Relaxed structures: Fm-3m Pt(111) on P-3m1 Pd3P2S8(0001)

19 cells of Pt(111) on 3 of Pd3P2S8(0001), with [32-5] along [1-100]; the film is strained by −2.0% and −2.0% in the plane and +2.9% along its normal. The learned potential PET-MAD placed the film on the substrate, for up to three pairs of terminations. DFT then relaxed up to 6 Å on each side of the interface, with the rest of the substrate held and the rest of the film rigid, and the same atoms of each slab alone.

The interface (P18Pd27Pt114S72), relaxed in r2SCAN+rVV10:
231
Lattice="0 11.8874 0 -10.2948 -5.9437 0 0 0 48" pbc="T T F"
S -6.867 -3.965 6.508
S -3.435 1.979 6.508
S -0.004 7.923 6.508
P -6.863 -3.958 8.406
P -3.431 1.985 8.406
P 0 7.929 8.406
S -8.452 -4.874 9.474
S -6.861 -2.127 9.474
S -8.709 1.069 9.476
S -5.021 1.07 9.474
S -1.845 1.069 9.476
S -10.293 3.817 9.474
S -3.429 3.817 9.474
S -5.277 7.013 9.476
S -1.589 7.013 9.474
Pd -8.584 -2.967 10.827
Pd -5.146 -2.968 10.832
Pd -3.435 0 10.829
Pd -8.578 2.976 10.832
Pd -5.152 2.977 10.827
Pd -1.714 2.975 10.832
Pd -6.866 5.944 10.829
Pd -0.003 5.944 10.829
Pd -1.72 8.921 10.827
S -8.71 -1.062 12.18
S -5.019 -1.063 12.185
S -1.847 -1.062 12.18
S -6.862 2.13 12.181
S 0.001 2.13 12.181
S -8.451 4.881 12.185
S -5.279 4.881 12.18
S -1.588 4.881 12.185
S -3.431 8.074 12.181
P -3.432 -1.981 13.243
P -6.863 3.962 13.243
P 0 3.962 13.243
S -6.863 -3.962 13.767
S -3.432 1.981 13.767
S 0 7.925 13.767
S -3.432 -1.981 15.149
S -6.863 3.962 15.149
S 0 3.962 15.149
P -6.863 -3.962 15.673
P -3.432 1.981 15.673
P 0 7.925 15.673
S -8.449 -4.878 16.727
S -6.863 -2.131 16.727
S -8.709 1.065 16.727
S -5.018 1.065 16.727
S -1.845 1.065 16.727
S -3.432 3.813 16.727
S -5.277 7.009 16.727
S -1.586 7.009 16.727
S 0 9.756 16.727
Pd -8.579 -2.972 18.089
Pd -5.147 -2.972 18.089
Pd -3.432 0 18.089
Pd -8.579 2.972 18.089
Pd -5.147 2.972 18.089
Pd -1.716 2.972 18.089
Pd -6.863 5.944 18.089
Pd 0 5.944 18.089
Pd -1.716 8.915 18.089
S -8.709 -1.065 19.45
S -5.018 -1.065 19.45
S -1.845 -1.066 19.45
S -6.863 2.131 19.45
S 0 2.131 19.45
S -8.449 4.878 19.45
S -5.277 4.878 19.45
S -1.586 4.878 19.45
S -3.432 8.075 19.45
P -3.432 -1.981 20.504
P -6.863 3.962 20.504
P 0 3.962 20.504
S -6.863 -3.962 21.028
S -3.432 1.981 21.028
S 0 7.925 21.028
S -3.432 -1.981 22.41
S -6.863 3.962 22.41
S 0 3.962 22.41
P -6.863 -3.962 22.934
P -3.432 1.981 22.934
P 0 7.925 22.934
S -1.849 1.039 23.934
S -5.053 1.064 23.934
S -8.445 -4.857 24.031
S -6.885 -2.112 23.974
S -8.713 1.061 24.039
S -10.248 3.818 23.973
S -3.468 3.817 23.958
S -5.255 7.023 23.96
S -1.578 6.971 23.959
Pd -5.168 -2.954 25.321
Pd -3.465 0.006 25.278
Pd -1.728 2.963 25.301
Pd -1.705 8.908 25.279
Pd -8.588 -2.936 25.397
Pd -5.16 2.944 25.353
Pd -8.555 2.978 25.41
Pd -6.822 5.936 25.366
Pd -0.023 5.934 25.392
S -1.822 -1.042 26.545
S -0.028 2.156 26.639
S -1.655 4.835 26.634
S -3.43 8.109 26.634
S -5.061 -1.049 26.68
S -5.236 4.831 26.656
S -8.354 4.883 26.735
S -8.788 -1.074 26.837
S -6.849 2.145 26.758
P -3.402 -1.911 27.639
P -0.122 3.993 27.932
P -6.754 3.953 27.994
S -2.923 1.538 28.237
S -0.489 8.246 28.231
S -6.329 7.505 28.286
Pt -0.988 5.18 29.733
Pt -10.237 -3.254 29.781
Pt -3.207 -1.718 29.775
Pt -1.565 0.493 29.758
Pt -4.332 0.802 29.849
Pt -5.38 3.301 29.78
Pt -6.477 5.749 29.758
Pt -2.079 7.638 29.777
Pt -0.454 9.901 29.8
Pt -7.591 -3.525 29.917
Pt -5.921 -1.366 29.922
Pt -8.562 -1.055 29.897
Pt -6.972 1.078 29.912
Pt -9.615 1.39 29.91
Pt -2.681 3.058 29.882
Pt -8.058 3.586 29.851
Pt -3.715 5.499 29.893
Pt -9.191 6.13 29.913
Pt -4.774 7.995 29.877
Pt -1.735 10.82 32.119
Pt -8.783 -2.652 32.221
Pt -4.44 -0.754 32.201
Pt -9.866 -0.141 32.232
Pt -0.138 1.136 32.184
Pt -2.824 1.435 32.234
Pt -5.534 1.749 32.221
Pt -8.243 2.056 32.239
Pt -1.212 3.637 32.219
Pt -3.918 3.939 32.202
Pt -6.617 4.272 32.212
Pt -9.337 4.556 32.212
Pt -2.269 6.126 32.174
Pt -4.993 6.431 32.225
Pt -7.715 6.74 32.226
Pt -0.67 8.32 32.238
Pt -3.376 8.608 32.151
Pt -6.074 -2.947 32.252
Pt -7.162 -0.447 32.296
Pt -8.977 -4.218 34.538
Pt -4.622 -2.343 34.532
Pt -10.057 -1.716 34.545
Pt -3.003 -0.158 34.512
Pt -1.378 2.035 34.536
Pt -4.092 2.358 34.534
Pt -6.799 2.665 34.542
Pt -9.516 2.982 34.537
Pt -2.466 4.545 34.534
Pt -5.176 4.857 34.542
Pt -7.893 5.165 34.543
Pt -0.852 6.728 34.529
Pt -3.546 7.053 34.544
Pt -6.26 7.351 34.532
Pt -1.931 9.244 34.511
Pt -0.311 11.422 34.531
Pt -7.344 -2.032 34.563
Pt -5.705 0.163 34.56
Pt -8.432 0.48 34.572
Pt -7.522 -3.614 36.849
Pt -10.231 -3.301 36.849
Pt -3.188 -1.737 36.849
Pt -5.897 -1.424 36.849
Pt -8.606 -1.111 36.849
Pt -1.562 0.453 36.849
Pt -4.271 0.765 36.849
Pt -6.98 1.078 36.849
Pt -9.69 1.391 36.849
Pt -2.646 2.955 36.849
Pt -5.355 3.268 36.849
Pt -8.064 3.581 36.849
Pt -1.02 5.145 36.849
Pt -3.729 5.458 36.849
Pt -6.439 5.771 36.849
Pt -9.148 6.084 36.849
Pt -2.104 7.648 36.849
Pt -4.813 7.96 36.849
Pt -0.478 9.838 36.849
Pt -6.075 -2.989 39.169
Pt -8.784 -2.676 39.169
Pt -4.449 -0.799 39.169
Pt -7.159 -0.487 39.169
Pt -9.868 -0.174 39.169
Pt -0.115 1.078 39.169
Pt -2.824 1.39 39.169
Pt -5.533 1.703 39.169
Pt -8.242 2.016 39.169
Pt -1.198 3.58 39.169
Pt -3.908 3.893 39.169
Pt -6.617 4.206 39.169
Pt -9.326 4.519 39.169
Pt -2.282 6.083 39.169
Pt -4.991 6.396 39.169
Pt -7.7 6.708 39.169
Pt -0.656 8.273 39.169
Pt -3.366 8.585 39.169
Pt -1.74 10.775 39.169
Pt -8.966 -4.237 41.529
Pt -4.631 -2.361 41.529
Pt -7.34 -2.048 41.529
Pt -10.049 -1.735 41.529
Pt -3.006 -0.171 41.529
Pt -5.715 0.142 41.529
Pt -8.424 0.455 41.529
Pt -1.38 2.019 41.529
Pt -4.089 2.332 41.529
Pt -6.798 2.645 41.529
Pt -9.508 2.957 41.529
Pt -2.464 4.522 41.529
Pt -5.173 4.835 41.529
Pt -7.882 5.147 41.529
Pt -0.838 6.711 41.529
Pt -3.547 7.024 41.529
Pt -6.257 7.337 41.529
Pt -1.922 9.214 41.529
Pt -0.296 11.404 41.529

The strained slab of Fm-3m Pt(111) alone (Pt114), relaxed in r2SCAN+rVV10:
114
Lattice="0 11.8874 0 -10.2948 -5.9437 0 0 0 25.6" pbc="T T F"
Pt -7.521 -3.603 7.007
Pt -10.23 -3.29 7.006
Pt -3.187 -1.726 7.006
Pt -5.896 -1.413 7.006
Pt -8.605 -1.1 7.007
Pt -1.561 0.464 7.006
Pt -4.27 0.777 7.005
Pt -6.979 1.09 7.007
Pt -9.689 1.403 7.007
Pt -2.645 2.967 7.005
Pt -5.354 3.279 7.006
Pt -8.063 3.592 7.008
Pt -1.019 5.156 7.006
Pt -3.728 5.469 7.006
Pt -6.438 5.782 7.007
Pt -9.147 6.095 7.007
Pt -2.103 7.659 7.007
Pt -4.812 7.972 7.007
Pt -0.478 9.849 7.007
Pt -6.098 -2.954 9.343
Pt -8.808 -2.641 9.342
Pt -4.473 -0.764 9.342
Pt -7.182 -0.451 9.342
Pt -9.892 -0.138 9.342
Pt -0.138 1.113 9.342
Pt -2.847 1.426 9.341
Pt -5.556 1.739 9.342
Pt -8.266 2.051 9.343
Pt -1.222 3.616 9.341
Pt -3.931 3.929 9.341
Pt -6.64 4.241 9.343
Pt -9.349 4.554 9.343
Pt -2.306 6.119 9.342
Pt -5.015 6.431 9.342
Pt -7.724 6.744 9.343
Pt -0.68 8.308 9.342
Pt -3.389 8.621 9.342
Pt -1.764 10.811 9.342
Pt -8.99 -4.203 11.654
Pt -4.655 -2.325 11.654
Pt -7.365 -2.013 11.655
Pt -10.074 -1.7 11.654
Pt -3.03 -0.136 11.654
Pt -5.739 0.177 11.654
Pt -8.448 0.49 11.654
Pt -1.404 2.054 11.654
Pt -4.113 2.367 11.654
Pt -6.823 2.68 11.655
Pt -9.532 2.992 11.655
Pt -2.488 4.556 11.654
Pt -5.197 4.869 11.654
Pt -7.906 5.182 11.655
Pt -0.862 6.746 11.654
Pt -3.572 7.059 11.654
Pt -6.281 7.372 11.655
Pt -1.946 9.249 11.654
Pt -0.321 11.439 11.654
Pt -7.535 -3.58 13.957
Pt -10.244 -3.267 13.957
Pt -3.201 -1.703 13.957
Pt -5.91 -1.39 13.957
Pt -8.619 -1.077 13.957
Pt -1.575 0.487 13.957
Pt -4.284 0.8 13.957
Pt -6.993 1.113 13.957
Pt -9.703 1.425 13.957
Pt -2.659 2.989 13.957
Pt -5.368 3.302 13.957
Pt -8.077 3.615 13.957
Pt -1.033 5.179 13.957
Pt -3.742 5.492 13.957
Pt -6.452 5.805 13.957
Pt -9.161 6.118 13.957
Pt -2.117 7.682 13.957
Pt -4.826 7.995 13.957
Pt -0.491 9.872 13.957
Pt -6.088 -2.955 16.277
Pt -8.797 -2.642 16.277
Pt -4.462 -0.765 16.277
Pt -7.172 -0.453 16.277
Pt -9.881 -0.14 16.277
Pt -0.128 1.112 16.277
Pt -2.837 1.424 16.277
Pt -5.546 1.737 16.277
Pt -8.255 2.05 16.277
Pt -1.211 3.614 16.277
Pt -3.921 3.927 16.277
Pt -6.63 4.24 16.277
Pt -9.339 4.553 16.277
Pt -2.295 6.117 16.277
Pt -5.004 6.43 16.277
Pt -7.713 6.743 16.277
Pt -0.67 8.307 16.277
Pt -3.379 8.62 16.277
Pt -1.753 10.809 16.277
Pt -8.979 -4.203 18.637
Pt -4.644 -2.326 18.637
Pt -7.353 -2.014 18.637
Pt -10.062 -1.701 18.637
Pt -3.019 -0.137 18.637
Pt -5.728 0.176 18.637
Pt -8.437 0.489 18.637
Pt -1.393 2.053 18.637
Pt -4.102 2.366 18.637
Pt -6.811 2.679 18.637
Pt -9.521 2.992 18.637
Pt -2.477 4.556 18.637
Pt -5.186 4.869 18.637
Pt -7.895 5.181 18.637
Pt -0.851 6.746 18.637
Pt -3.56 7.058 18.637
Pt -6.27 7.371 18.637
Pt -1.935 9.248 18.637
Pt -0.31 11.438 18.637
